Relaxed crystal structures

Ti2Sn3O10 (Cmmm), relaxed in r2SCAN:
{"group": "Cmmm", "cell": {"a": 6.637, "b": 6.657, "c": 15.51}, "sites": [["Sn", "2a", 0, 0, 0], ["Ti", "4k", 0, 0, 0.2053], ["Ti", "4k", 0, 0, 0.4015], ["Sn", "2c", 0.5, 0, 0.5], ["Sn", "4l", 0, 0.5, 0.1029], ["Sn", "4l", 0, 0.5, 0.3016], ["O", "4g", 0.3056, 0, 0], ["O", "8o", 0.2969, 0, 0.2031], ["O", "8o", 0.2971, 0, 0.401], ["O", "8n", 0, 0.1908, 0.1062], ["O", "8n", 0, 0.187, 0.3027], ["O", "4j", 0, 0.187, 0.5]]}
